Relaxed surfaces of Y4NiMn3O12 (P-1)

Miller indices refer to the conventional cell with roughly a = 5.2 Å, b = 5.6 Å, c = 7.5 Å, alpha = 90.0°, beta = 90.5°, gamma = 90.5°. A slab's termination, or an adsorbate's site, needn't be the most stable one. Unless it was free, the lattice is the bulk crystal's, which may come from another functional.

A (11-2) slab (12 Mn, 4 Ni, 48 O and 16 Y atoms, net moment 52 μB), relaxed in r2SCAN:
80
Lattice="7.6927 0 0 0.5678 10.6603 0 0 0 25.5724" pbc="T T F"
O 3.777 6.893 7.738
O 3.739 1.753 7.892
O 7.614 3.512 7.938
O 0.712 8.849 7.876
O 5.772 0.021 8.303
Mn 3.938 0.089 8.731
Y 5.779 2.342 8.698
Y 1.82 2.481 8.714
Mn 7.963 5.158 8.739
Mn 4.162 5.46 8.688
O 2.217 4.723 8.843
O 6.157 5.874 8.811
Y 6.589 8.137 8.857
Y 2.494 8.165 8.913
Ni 8.25 10.498 8.866
O 2.025 0.066 9.157
O 4.611 8.985 9.683
O 4.643 3.895 9.82
O 0.811 6.82 9.781
O 7.484 1.579 9.988
O 7.686 9.425 10.418
O 4.461 1.087 10.485
O 3.855 6.489 10.476
O 7.751 4.275 10.61
O 2.12 2.632 10.921
Y 2.126 5.116 11.177
Y 5.81 5.198 11.257
Mn 4.354 8.054 11.407
O 2.534 8.647 11.37
Y 2.48 0.225 11.481
Mn 0.281 2.668 11.525
Ni 4.131 2.74 11.478
O 6.2 7.457 11.461
Mn 0.554 7.987 11.452
Y 6.125 0.283 11.703
O 6.155 2.718 12.055
O 4.901 9.654 12.425
O 0.539 0.935 12.461
O 3.826 4.443 12.513
O 1.061 6.548 12.527
O 3.564 1.549 13.046
O 0.798 3.654 13.059
O 4.086 7.162 13.112
O 7.984 9.103 13.147
O 6.163 5.379 13.517
Y 6.193 7.814 13.87
Mn 4.344 5.429 14.047
Mn 4.071 0.11 14.12
O 6.117 0.64 14.112
Ni 0.493 5.357 14.095
Y 2.145 7.872 14.092
Mn 0.27 0.043 14.166
O 2.659 10.11 14.202
Y 6.508 2.899 14.315
Y 2.499 2.981 14.396
O 2.505 5.465 14.651
O 4.566 3.822 14.962
O 0.769 1.608 15.097
O 7.856 7.01 15.087
O 5.199 9.333 15.154
O 4.833 6.518 15.584
O 3.814 1.276 15.791
O 7.674 4.202 15.752
O 0.581 9.772 15.889
O 2.6 8.03 16.415
O 2.407 3.374 16.729
Ni 4.635 8.259 16.706
Y 2.698 10.592 16.659
Y 6.296 10.62 16.716
O 6.16 2.223 16.762
Mn 4.354 2.939 16.833
Mn 0.687 8.008 16.842
Mn 0.462 2.637 16.884
Y 2.805 5.616 16.858
Y 6.539 5.755 16.875
O 6.546 8.076 17.269
O 4.704 4.585 17.635
O 0.885 6.344 17.68
O 4.481 9.908 17.697
O 0.848 1.204 17.835

A (1-12) slab (12 Mn, 4 Ni, 48 O and 16 Y atoms, net moment 52 μB), relaxed in r2SCAN:
80
Lattice="7.6276 0 0 0.4785 10.7781 0 0 0 25.6859" pbc="T T F"
O 4.087 1.018 7.869
O 4.135 6.102 7.921
O 0.299 4.392 7.977
O 7.678 9.77 7.989
O 1.995 7.948 8.344
Y 6.008 5.44 8.747
Y 2.11 5.619 8.665
Mn 3.765 2.477 8.803
Mn 7.601 2.771 8.821
Ni 3.905 7.836 8.847
Mn 7.83 8.135 8.849
O 1.81 2.079 8.925
O 5.632 3.193 8.919
Y 5.86 10.518 9.045
Y 1.896 10.608 8.988
O 5.907 8.007 9.219
O 7.085 1.077 9.848
O 3.788 9.697 9.821
O 0.397 6.496 9.887
O 3.232 4.141 9.983
O 3.413 6.84 10.519
O 0.718 9.29 10.491
O 4.064 1.45 10.594
O 0.182 3.592 10.673
O 5.569 5.32 10.94
Y 5.802 2.851 11.277
Y 2.063 2.733 11.369
O 1.718 0.466 11.54
Mn 3.735 5.251 11.499
Ni 7.547 5.317 11.538
Y 5.411 7.824 11.505
O 5.864 10.058 11.479
Mn 4.04 10.638 11.503
Mn 7.842 10.712 11.561
Y 1.697 7.709 11.716
O 1.924 5.276 12.086
O 4.066 3.675 12.488
O 7.286 7.09 12.492
O 3.485 8.987 12.461
O 6.809 1.403 12.701
O 4.281 6.398 12.985
O 3.805 0.711 13.194
O 7.024 4.126 13.198
O 0.456 9.592 13.225
O 1.539 2.525 13.599
Y 1.766 0.092 13.97
Ni 3.543 2.484 14.148
O 1.744 7.335 14.146
Mn 3.726 7.867 14.125
Mn 7.355 2.55 14.187
Mn 7.528 7.941 14.183
O 5.704 8.521 14.207
Y 6.158 10.755 14.181
Y 1.399 5.068 14.317
Y 5.288 4.95 14.409
O 5.521 2.481 14.746
O 3.281 4.209 15.013
O 7.026 6.351 15.092
O 0.05 0.961 15.167
O 3.223 9.289 15.195
O 0.231 3.66 15.703
O 3.065 1.305 15.799
O 4.005 6.724 15.838
O 7.781 8.882 15.864
O 5.662 10.572 16.467
Y 5.708 8.061 16.641
Y 2.045 7.971 16.698
O 5.458 4.608 16.767
O 1.653 5.722 16.761
Mn 3.738 10.444 16.837
Ni 7.664 10.744 16.839
Y 5.082 2.361 16.939
Mn 3.489 5.03 16.865
Mn 7.325 5.324 16.883
Y 1.353 2.182 17.021
O 1.946 10.632 17.342
O 3.164 3.409 17.709
O 3.89 8.809 17.697
O 6.955 1.699 17.765
O 7.003 6.783 17.817

A (112) slab (12 Mn, 4 Ni, 48 O and 16 Y atoms, net moment 52 μB), relaxed in r2SCAN:
80
Lattice="7.6927 0 0 -0.47 10.729 0 0 0 26.2876" pbc="T T F"
O 3.905 9.418 7.877
O 3.508 6.852 8.223
O 4.334 1.536 8.273
O -0.273 8.862 8.265
Y 1.905 8.296 8.773
O 1.785 10.62 8.778
Y 5.396 8.103 8.909
Mn 3.867 5.328 9.091
O 5.862 5.826 9.113
Mn -0.115 10.53 9.062
Mn 3.681 10.65 9.099
O 2.021 4.638 9.151
Ni 0.101 5.325 9.24
Y 2.517 2.414 9.37
O 0.416 1.671 9.47
Y 5.97 2.253 9.578
O 5.631 10.607 9.632
O 4.406 3.737 10.116
O 0.723 6.882 10.248
O 3.359 8.998 10.356
O 3.73 1.031 10.719
O 7.392 4.071 10.688
O 0.334 9.579 10.901
O 3.681 6.27 10.982
O 5.746 7.921 11.202
Y 5.743 5.478 11.482
Y 1.777 5.359 11.595
O 2.134 3.095 11.707
O 6.165 1.942 11.818
Mn 0.303 2.54 11.768
Mn 0.117 7.928 11.808
Ni 4.14 2.599 11.867
Mn 3.928 7.929 11.854
Y 6.097 10.406 11.966
Y 2.15 10.372 12.055
O 2.101 7.96 12.464
O 0.856 0.978 12.725
O -0.191 6.231 12.771
O 4.199 9.566 12.773
O 4.699 4.184 12.965
O 7.246 8.992 13.322
O 0.053 3.609 13.515
O 4.444 6.944 13.516
O 3.867 1.469 13.563
O 2.151 5.215 13.824
Y 2.102 2.803 14.232
Y 5.848 2.769 14.321
Mn 0.325 5.246 14.433
Ni 0.113 10.577 14.42
O 6.25 0.504 14.469
Mn 4.135 5.248 14.479
Mn 3.95 10.635 14.519
O 2.119 10.081 14.581
Y 2.475 7.816 14.693
Y 6.202 7.698 14.805
O 6.199 5.254 15.086
O 0.571 6.905 15.306
O 3.918 3.597 15.387
O 0.992 1.416 15.569
O 4.553 9.105 15.6
O 0.893 4.177 15.932
O 3.53 6.293 16.04
O -0.153 9.438 16.171
Y 6.445 0.193 16.71
O 6.314 2.568 16.656
O 4.307 0.776 16.818
Y 2.205 0.033 16.917
Ni 4.152 7.85 17.048
O 2.231 8.537 17.137
Mn 0.572 2.526 17.188
Mn 4.367 2.645 17.226
O 6.083 7.349 17.175
Mn 0.386 7.847 17.197
Y 6.549 5.073 17.379
O 2.467 2.556 17.509
Y 2.347 4.88 17.515
O 0.389 0.91 18.014
O 4.525 4.314 18.023
O 0.744 6.323 18.064
O 0.347 3.758 18.41

A (010) slab (6 Mn, 2 Ni, 24 O and 8 Y atoms, net moment 26 μB), relaxed in r2SCAN with the first 16 atoms held:
40
Lattice="5.2291 0 0 0.0687 7.5142 0 0 0 25.9045" pbc="T T F"
Y 2.523 5.648 11.094
O 0.523 1.921 11.312
Mn 5.216 3.755 11.493
Ni 5.25 7.512 11.493
O 4.679 5.59 11.674
Y 2.679 1.862 11.893
O 1.565 4.156 12.552
O 1.669 7.095 12.657
O 4.109 0.382 13.248
O 4.129 3.333 13.266
Y 0.083 5.664 13.862
O 1.995 1.825 14.091
Mn 2.577 3.754 14.292
Mn 2.612 7.511 14.292
O 3.16 5.684 14.493
Y 5.072 1.844 14.722
O 4.208 0.126 7.817
O 4.262 3.563 7.873
O 2.014 1.888 8.471
Y 5.072 5.631 8.466
Mn 2.579 0.055 8.691
Mn 2.631 3.665 8.714
O 2.932 5.609 8.799
Y 5.085 1.791 9.062
O 1.047 7.14 9.704
O 1.025 4.163 9.813
O 3.532 0.378 10.462
O 3.634 3.398 10.511
O 1.018 4.112 15.238
O 1.033 7.153 15.273
O 3.518 0.428 15.86
O 3.601 3.354 15.943
Y 2.526 5.672 16.842
O 0.274 1.899 16.966
Mn 5.245 3.817 17.048
Ni 0.119 7.404 17.034
O 4.696 5.581 17.246
Y 2.429 1.829 17.35
O 1.644 3.904 17.916
O 1.848 7.38 17.99
